Relaxed point defects in SnSi3Ge4 (Amm2)

Each is one defect in a periodic cell, named by the atoms that it adds and removes. Nearby atoms may have rearranged, and its site needn't be the most stable one. Unless it was free, the lattice is the bulk crystal's, which may come from another functional.

One Ge vacancy (Ge23Si18Sn6, charge -4), loosely relaxed in r2SCAN+rVV10:
47
Lattice="8.0099 -4.0136 5.6822 8.0099 -4.0136 -5.6822 8.0099 8.0272 0" pbc="T T T"
Si 12.023 -0.036 -5.632
Ge 14.608 3.997 -4.452
Ge 9.469 -4.026 -4.27
Ge 10.019 -0.042 -4.166
Ge 14.043 -0.016 -4.212
Si 6.068 -2.171 -2.868
Si 14.065 2.113 -2.913
Si 10.021 -2.143 -2.815
Si 14.033 -2.058 -2.767
Si 10.032 1.97 -2.755
Si 18.019 2.065 -2.843
Ge 12.078 2.097 -1.486
Ge 16.019 2.073 -1.46
Ge 12.055 5.912 -1.461
Ge 16.033 -2.17 -1.397
Ge 8.015 -2.117 -1.422
Ge 12.02 -2.135 -1.413
Ge 19.994 2.005 -1.44
Ge 8.025 2.09 -1.401
Si 12.053 -4.089 0.038
Si 12.013 3.981 0.026
Si 8.016 4.088 -0.009
Si 16.052 -4.113 0.078
Sn 3.784 -0.053 0.147
Sn 7.899 -0.03 0.096
Sn 11.965 0.006 0.072
Sn 16.002 -0.025 0.064
Si 16.032 3.972 0.052
Sn 20.165 -0.031 0.195
Ge 10.046 -4.087 1.472
Ge 14.045 -4.073 1.499
Ge 9.989 3.996 1.468
Ge 13.992 3.955 1.466
Ge 18.021 -0.027 1.644
Ge 5.866 -0.09 1.68
Ge 9.935 -0.086 1.659
Ge 13.983 -0.022 1.668
Si 14.037 -2.055 2.92
Si 10.02 1.958 2.907
Si 6.024 -2.117 2.955
Si 10.015 -2.107 2.952
Si 14.095 1.98 2.977
Si 17.961 1.957 2.977
Ge 12.038 -1.981 4.273
Ge 12.02 1.922 4.275
Ge 16.016 2.28 4.504
Sn 8.012 -2.551 4.674

One Ge vacancy (Ge23Si18Sn6, charge -2), loosely relaxed in r2SCAN+rVV10:
47
Lattice="8.0099 -4.0136 5.6822 8.0099 -4.0136 -5.6822 8.0099 8.0272 0" pbc="T T T"
Sn 9.025 -4.031 -4.782
Ge 13.988 0.007 -4.255
Ge 9.965 0.032 -4.249
Ge 14.351 4.025 -4.207
Si 9.835 -2.06 -2.973
Si 17.879 2.06 -2.976
Si 5.994 -2.045 -2.836
Si 13.951 -2.011 -2.826
Si 10.008 2.028 -2.814
Si 13.987 2.048 -2.844
Ge 11.923 -5.891 -1.578
Ge 11.888 -2.122 -1.554
Ge 15.974 -2.118 -1.484
Ge 7.977 2.115 -1.488
Ge 11.999 2.114 -1.461
Ge 15.98 2.086 -1.47
Ge 12.007 5.937 -1.482
Ge 7.963 -2.056 -1.443
Si 11.962 -4.017 -0.029
Si 16.002 -4.038 -0.022
Si 19.998 -4.021 0.007
Sn 11.982 -0.013 0.01
Sn 16.069 -0.017 0.017
Sn 20.178 0.053 -0.014
Si 7.985 4.036 -0.019
Si 11.992 4.024 0.03
Si 15.994 4.016 0.011
Sn 3.759 -0.015 0.062
Sn 7.915 0.037 0.052
Ge 9.983 -4.024 1.443
Ge 13.985 -4.027 1.397
Ge 9.956 3.967 1.432
Ge 13.997 4.015 1.462
Ge 5.875 -0.036 1.625
Ge 9.966 -0.03 1.607
Ge 14.053 0.02 1.605
Ge 18.122 0.012 1.567
Si 13.996 -2.014 2.841
Si 6.056 -2.036 2.948
Si 9.953 -2.033 2.921
Si 9.997 1.981 2.869
Si 17.988 1.987 2.89
Si 14.088 2.033 2.952
Ge 12.008 -1.935 4.21
Ge 12.018 1.92 4.222
Ge 16.105 2.133 4.445
Ge 8.048 -2.164 4.472

One Ge vacancy (Ge23Si18Sn6, charge -3, atomic moments summing to 0.6 μB), loosely relaxed in r2SCAN+rVV10:
47
Lattice="8.0099 -4.0136 5.6822 8.0099 -4.0136 -5.6822 8.0099 8.0272 0" pbc="T T T"
Si 12.016 -0.039 -5.625
Ge 14.655 3.997 -4.395
Ge 9.505 -4.047 -4.251
Ge 10.005 -0.023 -4.18
Ge 14.032 -0.021 -4.21
Si 14.049 2.092 -2.891
Si 6.053 -2.149 -2.849
Si 9.955 -2.102 -2.824
Si 14.004 -2.053 -2.772
Si 10.034 1.973 -2.75
Si 17.967 2.022 -2.831
Ge 11.977 -5.988 -1.463
Ge 12.066 2.092 -1.466
Ge 12.036 5.898 -1.46
Ge 11.982 -2.157 -1.438
Ge 16.014 -2.178 -1.406
Ge 7.991 -2.108 -1.397
Ge 8.017 2.097 -1.409
Ge 15.991 2.058 -1.433
Si 12.03 -4.081 0.041
Si 12.007 3.981 0.044
Si 8.003 4.077 -0.005
Si 16.035 -4.099 0.076
Sn 3.796 -0.051 0.116
Sn 7.932 -0.008 0.101
Sn 11.996 -0.014 0.054
Sn 16.063 -0.048 0.065
Sn 20.226 -0.021 0.135
Si 16.024 3.972 0.062
Ge 10.035 -4.087 1.478
Ge 14.031 -4.066 1.494
Ge 9.975 3.977 1.465
Ge 13.991 3.951 1.473
Ge 18.105 -0.03 1.64
Ge 5.887 -0.083 1.671
Ge 9.981 -0.071 1.66
Ge 14.035 -0.032 1.652
Si 6.015 -2.107 2.944
Si 10.013 -2.097 2.942
Si 14.031 -2.055 2.918
Si 10.01 1.964 2.918
Si 14.095 1.974 2.974
Si 17.955 1.953 2.973
Ge 12.03 -1.966 4.265
Ge 12.032 1.902 4.275
Ge 16.029 2.258 4.514
Sn 8.016 -2.518 4.659

One Ge vacancy (Ge23Si18Sn6, charge -1, atomic moments summing to 0.6 μB), loosely relaxed in r2SCAN+rVV10:
47
Lattice="8.0099 -4.0136 5.6822 8.0099 -4.0136 -5.6822 8.0099 8.0272 0" pbc="T T T"
Sn 8.995 -4.048 -4.805
Ge 9.969 0.029 -4.263
Ge 13.983 -0.009 -4.248
Ge 14.314 3.995 -4.178
Si 9.888 -2.042 -2.966
Si 17.869 2.068 -2.97
Si 6.013 -2.02 -2.834
Si 13.972 -2.023 -2.826
Si 10.01 2.029 -2.807
Si 13.993 2.019 -2.821
Ge 11.917 -5.88 -1.583
Ge 7.99 -2.077 -1.463
Ge 11.92 -2.125 -1.545
Ge 15.981 -2.125 -1.472
Ge 7.978 2.123 -1.498
Ge 11.995 2.113 -1.457
Ge 15.986 2.08 -1.458
Ge 12.006 5.924 -1.479
Si 11.967 -4.018 -0.026
Si 16.002 -4.048 -0.02
Si 20.002 -4.01 0.006
Sn 7.923 0.043 0.029
Sn 11.982 -0.007 0.011
Sn 16.063 -0.02 0.026
Sn 20.159 0.068 -0.015
Si 7.985 4.029 0.013
Si 11.986 4.023 0.035
Si 15.996 4.013 0.013
Sn 3.768 0.008 0.054
Ge 9.987 -4.012 1.436
Ge 13.989 -4.022 1.394
Ge 9.961 3.971 1.446
Ge 13.996 4.024 1.452
Ge 5.884 -0.053 1.623
Ge 9.962 -0.025 1.6
Ge 14.046 0.025 1.61
Ge 18.108 0.013 1.588
Si 13.996 -2.006 2.842
Si 9.959 -2.025 2.905
Si 9.99 1.982 2.869
Si 14.051 2.049 2.94
Si 17.993 2.017 2.896
Si 6.051 -2.046 2.951
Ge 12.004 -1.92 4.202
Ge 12.002 1.928 4.229
Ge 8.062 -2.161 4.445
Ge 16.072 2.077 4.413

One Si vacancy (Ge24Si17Sn6, charge -4), loosely relaxed in r2SCAN+rVV10:
47
Lattice="8.0099 -4.0136 5.6822 8.0099 -4.0136 -5.6822 8.0099 8.0272 0" pbc="T T T"
Si 11.944 -0.003 -5.592
Sn 8.116 -4.001 -5.504
Ge 13.999 -0.032 -4.218
Ge 13.967 4.02 -4.095
Ge 9.985 -0.258 -4.035
Ge 9.959 -3.595 -3.656
Si 18.033 2.111 -2.89
Si 10.016 1.955 -2.838
Si 14.016 2.008 -2.803
Si 6.061 -2.027 -2.75
Si 13.999 -2.038 -2.739
Ge 8.296 -2.108 -1.746
Ge 11.784 -2.137 -1.711
Ge 12.004 -5.899 -1.464
Ge 16.04 -2.109 -1.462
Ge 16.042 2.134 -1.466
Ge 8.029 2.101 -1.437
Ge 12.004 2.101 -1.444
Ge 12.029 5.979 -1.437
Si 8.014 -3.906 -0.05
Si 12.054 -3.927 -0.022
Sn 7.952 -0.101 -0.047
Sn 11.97 -0.091 -0.04
Sn 15.965 0.016 0.031
Sn 19.965 0.005 0.009
Si 8.015 4.023 0.036
Si 12.019 4.028 0.026
Si 16.08 -3.996 0.07
Sn 3.818 -0.014 0.196
Ge 10.015 -4.004 1.406
Ge 14.048 4.013 1.433
Ge 14.01 -4.046 1.453
Ge 10.015 4.015 1.477
Ge 5.986 0 1.595
Ge 9.958 -0.04 1.568
Ge 13.939 -0.016 1.615
Ge 17.97 -0.01 1.62
Si 6.031 -2.01 2.892
Si 10.028 -2.023 2.897
Si 14.02 -2.03 2.907
Si 10.039 1.952 2.866
Si 14.05 2.002 2.891
Si 18.047 2.015 2.876
Ge 12.036 1.875 4.229
Ge 8.02 -1.924 4.277
Ge 12.019 -1.943 4.297
Ge 16.06 1.965 4.254

One Si vacancy (Ge24Si17Sn6, charge -2), loosely relaxed in r2SCAN+rVV10:
47
Lattice="8.0099 -4.0136 5.6822 8.0099 -4.0136 -5.6822 8.0099 8.0272 0" pbc="T T T"
Si 11.926 -0.005 -5.607
Sn 8.155 -3.903 -5.459
Ge 13.975 -0.017 -4.24
Ge 9.983 -0.25 -4.061
Ge 14.019 4.035 -4.052
Ge 10.075 -3.523 -3.586
Si 10.008 1.965 -2.861
Si 14.002 -2.059 -2.832
Si 14.021 2.006 -2.794
Si 18.034 2.16 -2.814
Si 5.997 -1.998 -2.711
Ge 11.854 -2.284 -1.699
Ge 8.241 -2.178 -1.727
Ge 16 -2.125 -1.452
Ge 8.026 2.106 -1.462
Ge 11.987 2.091 -1.468
Ge 12.015 -5.935 -1.432
Ge 16.022 2.134 -1.434
Ge 11.956 5.949 -1.411
Sn 8.049 -0.102 -0.1
Sn 11.972 -0.119 -0.117
Si 12.017 -4.004 0.024
Si 7.977 -3.925 -0.014
Sn 16.039 0.004 0.007
Sn 20.04 -0.023 0.015
Si 7.991 4.021 0.044
Si 11.991 4.011 0.043
Si 16.067 -3.999 0.074
Sn 3.863 0.014 0.199
Ge 9.976 -3.998 1.43
Ge 14.014 4.016 1.445
Ge 14.016 -4.036 1.462
Ge 6.07 -0.038 1.518
Ge 10.013 -0.015 1.546
Ge 9.989 4.073 1.46
Ge 14.005 -0.035 1.564
Ge 18.037 0 1.617
Si 9.991 2.01 2.849
Si 6.017 -2.002 2.889
Si 10.025 -2 2.884
Si 14.005 -2.02 2.899
Si 13.983 2.008 2.875
Si 17.99 2.023 2.888
Ge 11.987 1.866 4.232
Ge 8.02 -1.894 4.258
Ge 12.008 -1.936 4.281
Ge 16.019 1.962 4.303

One Si vacancy (Ge24Si17Sn6, charge -1, atomic moments summing to 0.6 μB), loosely relaxed in r2SCAN+rVV10:
47
Lattice="8.0099 -4.0136 5.6822 8.0099 -4.0136 -5.6822 8.0099 8.0272 0" pbc="T T T"
Sn 8.594 -4.146 -5.278
Ge 10.007 0.006 -4.279
Ge 14.003 -0.038 -4.275
Ge 14.198 3.99 -4.123
Ge 10.001 -2.18 -3.053
Si 17.898 2.131 -3.093
Si 14.007 -2.056 -2.842
Si 5.992 -2.046 -2.788
Si 10.029 1.997 -2.829
Si 14.021 1.979 -2.826
Ge 11.897 -5.915 -1.6
Ge 8.026 -2.155 -1.505
Ge 16.011 -2.155 -1.485
Ge 12.001 -2.148 -1.505
Ge 16.047 2.05 -1.512
Ge 7.997 2.054 -1.515
Ge 12.016 2.081 -1.475
Ge 11.982 5.964 -1.401
Sn 20.129 0.034 -0.051
Si 11.997 -4.066 -0.026
Si 16.024 -4.071 -0.019
Sn 7.891 -0.041 -0.007
Sn 11.969 -0.027 0.021
Sn 16.036 -0.038 0.004
Si 8.014 3.949 -0.006
Si 11.992 3.994 0.02
Si 16.011 3.961 -0.013
Sn 3.539 0.029 0.244
Ge 9.997 -4.055 1.421
Ge 14.007 -4.078 1.402
Ge 9.982 3.948 1.449
Ge 14.012 3.975 1.43
Ge 5.84 -0.086 1.598
Ge 9.926 -0.071 1.584
Ge 14.028 -0.033 1.605
Ge 18.095 -0.029 1.552
Si 13.996 -2.066 2.847
Si 10.005 1.939 2.846
Si 6.014 -2.081 2.921
Si 10.003 -2.066 2.886
Si 14.043 1.993 2.903
Si 18.032 1.961 2.867
Ge 12.017 -2.006 4.236
Ge 12.018 1.888 4.207
Ge 8.052 -2.098 4.341
Ge 16.074 1.926 4.303
Si 12.007 -0.035 5.658

One Sn vacancy (Ge24Si18Sn5, charge -4), loosely relaxed in r2SCAN+rVV10:
47
Lattice="8.0099 -4.0136 5.6822 8.0099 -4.0136 -5.6822 8.0099 8.0272 0" pbc="T T T"
Si 12.027 0.005 -5.659
Ge 14.664 4.063 -4.547
Ge 9.478 -3.974 -4.304
Ge 10.01 -0.02 -4.212
Ge 14.042 0.03 -4.234
Si 14.078 2.178 -2.967
Si 6.077 -2.14 -2.911
Si 18.019 2.118 -2.872
Si 10.026 -2.104 -2.841
Si 14.036 -2.016 -2.794
Si 10.023 2.015 -2.798
Ge 11.992 -5.966 -1.457
Ge 8.017 -2.079 -1.452
Ge 12.084 2.144 -1.517
Ge 16.017 2.11 -1.484
Ge 12.064 5.951 -1.496
Ge 12.025 -2.09 -1.436
Ge 16.036 -2.148 -1.43
Ge 8.014 2.145 -1.432
Si 16.041 -4.141 0.001
Si 8.024 -4.014 0.035
Si 12.035 -4.033 0.034
Sn 16.009 0 0.036
Si 12.027 4.034 0.009
Si 8.015 4.143 -0.032
Sn 3.797 -0.03 0.131
Sn 7.907 0.016 0.061
Sn 11.97 0.048 0.052
Sn 20.183 0.01 0.161
Ge 9.994 4.046 1.439
Ge 10.021 -4.031 1.484
Ge 14.047 -4.04 1.464
Ge 14.012 4.012 1.472
Ge 9.932 -0.059 1.643
Ge 13.99 0.025 1.642
Ge 18.035 0.025 1.607
Ge 5.889 -0.056 1.664
Si 14.018 -2.014 2.891
Si 10.021 2 2.873
Si 6.09 -2.057 2.997
Si 9.917 -2.061 3.003
Si 14.106 2.022 2.958
Si 17.955 1.996 2.963
Ge 12.021 1.961 4.242
Ge 12.007 -1.951 4.259
Ge 16.015 2.347 4.496
Ge 7.988 -2.401 4.604

One Sn vacancy (Ge24Si18Sn5, charge -2), loosely relaxed in r2SCAN+rVV10:
47
Lattice="8.0099 -4.0136 5.6822 8.0099 -4.0136 -5.6822 8.0099 8.0272 0" pbc="T T T"
Si 12.019 -0.001 -5.642
Ge 14.681 4.077 -4.329
Ge 9.452 -4.051 -4.217
Ge 9.978 0.003 -4.246
Ge 14.042 0.03 -4.242
Si 9.914 -2.045 -2.858
Si 14.071 2.119 -2.891
Si 6.049 -2.063 -2.843
Si 13.984 -1.998 -2.815
Si 10.043 2.008 -2.798
Si 17.959 2.023 -2.822
Ge 12.02 -5.909 -1.491
Ge 11.966 -2.123 -1.483
Ge 16.01 -2.148 -1.456
Ge 8.019 2.142 -1.452
Ge 12.067 2.137 -1.478
Ge 12.014 5.939 -1.484
Ge 7.991 -2.052 -1.399
Ge 15.993 2.079 -1.42
Si 16.013 -4.108 -0.026
Si 12.006 -4.018 0.036
Sn 11.999 0.013 0.024
Sn 16.108 -0.042 0.045
Sn 20.315 0.017 0.038
Si 12.019 4.038 0.036
Si 8.014 4.116 -0.037
Si 8.015 -4.011 0.051
Sn 3.726 -0.007 0.079
Sn 7.925 0.057 0.085
Ge 9.979 4.007 1.442
Ge 10.01 -4.025 1.487
Ge 14.037 -4.015 1.451
Ge 14.01 4.017 1.479
Ge 5.858 -0.024 1.631
Ge 9.99 -0.032 1.644
Ge 14.071 0.001 1.618
Ge 18.201 -0.01 1.58
Si 6.093 -2.014 2.949
Si 14.006 -2.012 2.896
Si 10.02 2.005 2.893
Si 14.125 2.011 2.937
Si 17.964 1.966 2.91
Si 9.903 -2.033 2.977
Ge 11.978 -1.92 4.24
Ge 12.07 1.917 4.233
Ge 7.984 -2.321 4.547
Ge 16.082 2.277 4.466

One Sn vacancy (Ge24Si18Sn5, charge -1, atomic moments summing to 0.6 μB), loosely relaxed in r2SCAN+rVV10:
47
Lattice="8.0099 -4.0136 5.6822 8.0099 -4.0136 -5.6822 8.0099 8.0272 0" pbc="T T T"
Si 12.014 -0.004 -5.639
Ge 14.703 3.975 -4.326
Ge 9.469 -4.025 -4.179
Ge 9.977 -0.002 -4.246
Ge 14.025 0.011 -4.221
Si 6.082 -2.08 -2.867
Si 14.075 2.079 -2.859
Si 9.937 -2.024 -2.831
Si 13.989 -2.012 -2.803
Si 10.048 2.018 -2.8
Si 17.961 2.03 -2.807
Ge 12.034 -5.897 -1.496
Ge 11.981 -2.117 -1.466
Ge 12.063 2.136 -1.474
Ge 8.025 2.162 -1.462
Ge 12.037 5.936 -1.493
Ge 16.007 -2.171 -1.437
Ge 7.998 -2.046 -1.4
Ge 16.003 2.074 -1.403
Si 16.021 -4.145 -0.025
Si 8.011 -4.004 0.048
Si 12.018 -4.017 0.035
Sn 12 0.021 0.027
Si 12.009 4.04 0.025
Si 8.002 4.117 0.008
Sn 3.725 -0.006 0.066
Sn 16.109 -0.046 0.058
Sn 20.315 0.043 0.051
Sn 7.91 0.083 0.08
Ge 14.049 -4.035 1.442
Ge 10.014 -3.995 1.464
Ge 9.986 4.025 1.454
Ge 13.998 4.032 1.457
Ge 5.85 -0.03 1.639
Ge 9.985 -0.008 1.628
Ge 14.066 -0.006 1.622
Ge 18.185 0.015 1.611
Si 6.099 -2.023 2.941
Si 9.927 -2.009 2.943
Si 14.015 -2.013 2.899
Si 9.998 2.014 2.893
Si 14.041 2.036 2.913
Si 17.989 2.031 2.914
Ge 11.981 -1.92 4.232
Ge 12.023 1.928 4.258
Ge 16.009 2.197 4.387
Ge 8.029 -2.347 4.486

One interstitial Ge atom (Ge25Si18Sn6, charge +2), relaxed in r2SCAN+rVV10:
49
Lattice="8.0099 -4.0136 5.6822 8.0099 -4.0136 -5.6822 8.0099 8.0272 0" pbc="T T T"
Si 12.033 0.037 -5.607
Sn 16.005 4.016 -5.629
Ge 10.026 -0.006 -4.205
Ge 14.031 0.006 -4.215
Ge 9.986 -4.016 -4.053
Ge 13.988 4.038 -4.086
Si 6.028 -2.039 -2.765
Si 10.009 -2.014 -2.784
Si 14.052 -2.002 -2.791
Si 10.024 2.026 -2.821
Si 14.084 2.028 -2.829
Si 18.029 2.005 -2.791
Ge 12.055 2.329 -1.581
Ge 12.016 -5.943 -1.476
Ge 12.029 -2.082 -1.462
Ge 16.041 -2.109 -1.45
Ge 12.018 5.956 -1.454
Ge 8.019 -2.114 -1.428
Ge 8.115 2.141 -1.376
Ge 16.033 2.125 -1.447
Sn 11.983 0.245 -0.113
Si 12.029 -4.066 0.035
Sn 7.977 -0.012 0.037
Sn 15.986 0.004 -0.004
Si 16.009 4.01 0.042
Si 16.049 -3.986 0.061
Sn 3.984 -0.019 0.069
Sn 19.981 0.023 0.058
Si 8.03 4.046 0.07
Si 12.023 4.083 0.06
Ge 9.966 -4.076 1.483
Ge 14.069 -4.059 1.497
Ge 12.006 -1.87 1.473
Ge 10.015 4.032 1.464
Ge 14.021 4.023 1.463
Ge 5.989 0.007 1.633
Ge 9.954 0.01 1.647
Ge 14.024 0.023 1.632
Ge 17.954 0.017 1.601
Si 6.014 -2.006 2.885
Si 10.049 2.025 2.907
Si 14.014 2.03 2.918
Si 18.014 1.971 2.918
Si 9.931 -2.034 2.984
Si 14.118 -2.018 2.977
Ge 7.935 -1.893 4.299
Ge 12.028 -1.893 4.333
Ge 12.023 1.932 4.27
Ge 16.016 1.92 4.255

One interstitial Ge atom (Ge25Si18Sn6, charge -2), loosely relaxed in r2SCAN+rVV10:
49
Lattice="8.0099 -4.0136 5.6822 8.0099 -4.0136 -5.6822 8.0099 8.0272 0" pbc="T T T"
Si 12.025 -0.006 -5.653
Sn 16.008 4.017 -5.584
Ge 9.934 -0.056 -4.345
Ge 9.994 -4.022 -4.009
Ge 13.998 4.102 -4.008
Ge 12.86 0.318 -3.311
Si 13.993 -1.938 -2.861
Si 10.3 1.878 -2.881
Si 9.97 -2 -2.764
Si 6.001 -1.943 -2.738
Si 18.012 2.027 -2.699
Si 14.02 2.214 -2.612
Ge 8.291 2.074 -1.594
Ge 15.965 -2.076 -1.461
Ge 12 -5.91 -1.38
Ge 7.993 -2.055 -1.371
Ge 11.999 -2.11 -1.422
Ge 12.005 5.983 -1.373
Ge 16.036 2.144 -1.344
Ge 12.029 2.287 -1.24
Si 8.214 3.97 -0.058
Si 15.88 -4.011 0.014
Si 8 -3.986 0.099
Si 11.952 -3.999 0.106
Sn 12.007 0.029 0.06
Sn 16 -0.012 0.096
Sn 20.01 0.017 0.095
Sn 4.007 0.069 0.102
Sn 7.978 0.087 0.072
Si 12.004 4.13 0.207
Ge 6.215 2.849 0.49
Ge 9.951 -4.05 1.493
Ge 13.945 -3.957 1.515
Ge 14.025 3.973 1.523
Ge 9.984 -0.019 1.635
Ge 10.016 4.043 1.571
Ge 5.999 -0.074 1.726
Ge 18.013 -0.051 1.679
Ge 13.984 -0.041 1.674
Si 5.973 -2.097 2.942
Si 9.922 -2.055 2.885
Si 10.015 1.977 2.937
Si 14.03 1.969 2.919
Si 18.026 1.978 2.934
Si 14.086 -1.992 3.027
Ge 11.931 -1.887 4.2
Ge 7.942 -1.925 4.26
Ge 12.025 1.929 4.284
Ge 16.028 1.926 4.272

One interstitial Ge atom (Ge25Si18Sn6, charge -4), loosely relaxed in r2SCAN+rVV10:
49
Lattice="8.0099 -4.0136 5.6822 8.0099 -4.0136 -5.6822 8.0099 8.0272 0" pbc="T T T"
Si 12.18 -0.039 -5.535
Sn 15.602 4.113 -5.424
Ge 10.049 -0.073 -4.277
Ge 9.859 -4.067 -4.043
Si 14.939 1.867 -3.379
Ge 13.452 3.683 -3.302
Ge 13.08 0.427 -3.046
Si 9.939 1.978 -2.885
Si 10.012 -2.065 -2.756
Si 14.002 -1.941 -2.794
Si 6.01 -2.085 -2.724
Si 18.241 2.024 -2.644
Ge 7.964 2.339 -1.603
Ge 11.897 2.363 -1.549
Ge 12.209 -5.955 -1.36
Ge 8.019 -2.06 -1.37
Ge 12.006 -2.139 -1.374
Ge 15.993 -2.108 -1.416
Ge 3.988 -1.997 -1.353
Ge 16.216 2.128 -1.398
Sn 11.909 0.154 -0.071
Si 16 -4.064 0.015
Sn 15.902 0.018 0.04
Sn 7.893 0.177 -0.041
Si 11.994 -4.07 0.083
Sn 3.881 0.134 0.078
Si 16.015 4.001 0.053
Si 11.94 4.08 0.118
Sn 20.113 -0.042 0.168
Ge 6.362 2.91 0.535
Si 7.984 4.648 0.584
Ge 13.985 -4.118 1.445
Ge 9.973 -4.081 1.458
Ge 13.995 3.91 1.468
Ge 13.86 -0.068 1.587
Ge 9.903 0.027 1.576
Ge 17.933 0.008 1.573
Ge 5.936 -0.033 1.676
Ge 10.08 4.065 1.655
Si 13.988 -2.117 2.827
Si 9.997 -2.048 2.805
Si 6.092 -2.088 2.864
Si 14.046 1.901 2.925
Si 18.009 1.969 2.943
Si 10.034 1.961 2.974
Ge 11.963 -1.834 4.132
Ge 8.058 -1.97 4.224
Ge 12.072 1.865 4.338
Ge 16.021 2.033 4.31

One interstitial Ge atom (Ge25Si18Sn6, charge +1, atomic moments summing to 0.5 μB), loosely relaxed in r2SCAN+rVV10:
49
Lattice="8.0099 -4.0136 5.6822 8.0099 -4.0136 -5.6822 8.0099 8.0272 0" pbc="T T T"
Sn 8.008 -3.996 -5.642
Si 12.029 0.03 -5.61
Ge 10.017 -0.009 -4.209
Ge 14.023 -0.001 -4.212
Ge 9.995 -3.992 -4.068
Ge 14.007 4.03 -4.092
Si 6.038 -2.047 -2.762
Si 10.01 -2.012 -2.781
Si 14.044 -2.012 -2.792
Si 10.007 2.022 -2.825
Si 14.061 2.026 -2.826
Si 18.021 2.036 -2.792
Ge 12.031 2.312 -1.568
Ge 11.996 -5.927 -1.47
Ge 16.017 2.138 -1.462
Ge 12.018 5.949 -1.454
Ge 8.026 -2.119 -1.417
Ge 12.025 -2.089 -1.445
Ge 16.033 -2.106 -1.447
Ge 8.107 2.144 -1.366
Sn 11.999 0.235 -0.096
Sn 7.989 -0.006 0.047
Sn 16.001 0.016 -0.011
Sn 19.998 0.021 0.048
Si 12.032 -4.064 0.072
Si 16.04 -3.999 0.051
Sn 3.997 -0.01 0.054
Si 8.031 4.039 0.086
Si 16.008 4 0.05
Si 12.02 4.079 0.062
Ge 9.96 -4.081 1.501
Ge 14.082 -4.06 1.503
Ge 12.017 -1.887 1.504
Ge 14.013 4.02 1.466
Ge 10.017 4.052 1.475
Ge 5.989 -0.002 1.626
Ge 9.972 0.028 1.648
Ge 14.033 0.031 1.615
Ge 17.968 0.006 1.588
Si 5.98 -2.011 2.885
Si 10.033 2.043 2.903
Si 14.025 2.022 2.922
Si 18.011 1.951 2.921
Si 9.95 -2.026 2.964
Si 14.136 -2.017 2.954
Ge 7.929 -1.889 4.264
Ge 12.023 -1.883 4.315
Ge 12.017 1.926 4.259
Ge 16.018 1.915 4.268

One interstitial Ge atom (Ge25Si18Sn6, charge -1, atomic moments summing to 0.4 μB), relaxed in r2SCAN+rVV10:
49
Lattice="8.0099 -4.0136 5.6822 8.0099 -4.0136 -5.6822 8.0099 8.0272 0" pbc="T T T"
Si 11.985 -0.029 -5.667
Sn 15.995 4.018 -5.585
Ge 9.959 -0.032 -4.29
Ge 9.987 -4.013 -4.019
Ge 13.988 4.085 -4.008
Ge 12.916 0.259 -3.304
Si 10.186 1.942 -2.851
Si 9.993 -2 -2.765
Si 14.006 -2.032 -2.802
Si 6.006 -1.955 -2.74
Si 18.017 2.037 -2.713
Si 14.029 2.205 -2.6
Ge 8.213 2.092 -1.548
Ge 12.006 -5.909 -1.389
Ge 8.007 -2.069 -1.389
Ge 11.997 -2.101 -1.399
Ge 15.995 -2.076 -1.434
Ge 12.007 5.965 -1.387
Ge 16.049 2.16 -1.345
Ge 12.008 2.263 -1.278
Si 15.929 -4.011 0.034
Si 8.206 3.99 -0.035
Si 8.014 -3.979 0.106
Si 11.975 -4.007 0.1
Sn 11.985 0.04 0.07
Sn 15.973 0.011 0.081
Sn 20.003 0.015 0.091
Sn 3.978 0.053 0.075
Sn 7.976 0.062 0.061
Si 12.007 4.113 0.189
Ge 6.198 2.888 0.544
Ge 9.974 -4.035 1.495
Ge 13.972 -3.977 1.497
Ge 14.03 3.986 1.528
Ge 9.969 -0.009 1.641
Ge 17.987 -0.022 1.647
Ge 10.027 4.047 1.569
Ge 5.976 -0.09 1.671
Ge 13.971 -0.026 1.663
Si 9.949 -2.04 2.885
Si 10.019 1.986 2.935
Si 14.034 1.973 2.929
Si 18.029 1.99 2.922
Si 5.992 -2.078 2.951
Si 14.07 -2.005 2.968
Ge 11.959 -1.902 4.189
Ge 7.973 -1.92 4.268
Ge 12.03 1.923 4.284
Ge 16.037 1.931 4.269

One interstitial Ge atom (Ge25Si18Sn6, charge -3, atomic moments summing to 0.5 μB), loosely relaxed in r2SCAN+rVV10:
49
Lattice="8.0099 -4.0136 5.6822 8.0099 -4.0136 -5.6822 8.0099 8.0272 0" pbc="T T T"
Si 12.119 -0.057 -5.594
Sn 15.603 4.121 -5.409
Ge 10.015 -0.051 -4.271
Ge 9.856 -4.067 -4.027
Si 14.958 1.837 -3.353
Ge 13.473 3.664 -3.319
Ge 13.035 0.436 -3.119
Si 9.932 1.991 -2.864
Si 10.015 -2.045 -2.771
Si 13.996 -2.008 -2.808
Si 6.013 -2.092 -2.734
Si 18.249 2.023 -2.638
Ge 7.95 2.305 -1.585
Ge 11.919 2.339 -1.549
Ge 12.217 -5.935 -1.352
Ge 8.024 -2.065 -1.386
Ge 12.007 -2.101 -1.386
Ge 15.987 -2.1 -1.428
Ge 16.231 2.124 -1.38
Ge 11.998 6.006 -1.368
Si 15.987 -4.045 0.016
Sn 15.905 0.013 0.047
Sn 7.896 0.153 -0.041
Sn 11.898 0.16 -0.038
Si 8.014 -4.016 0.057
Si 12.002 -4.037 0.079
Sn 3.856 0.102 0.067
Si 11.966 4.068 0.12
Sn 20.11 -0.033 0.169
Ge 6.355 2.919 0.524
Si 8.007 4.65 0.598
Ge 13.984 -4.114 1.448
Ge 9.982 -4.071 1.462
Ge 14.009 3.93 1.479
Ge 5.92 -0.06 1.638
Ge 9.891 0.027 1.591
Ge 13.869 -0.048 1.598
Ge 17.934 0.004 1.576
Ge 10.103 4.064 1.652
Si 13.991 -2.11 2.821
Si 9.995 -2.039 2.818
Si 6.106 -2.077 2.886
Si 14.049 1.919 2.94
Si 18.007 1.968 2.94
Si 10.033 1.973 2.971
Ge 11.969 -1.869 4.131
Ge 8.067 -1.963 4.247
Ge 12.064 1.883 4.329
Ge 16.027 2.043 4.328
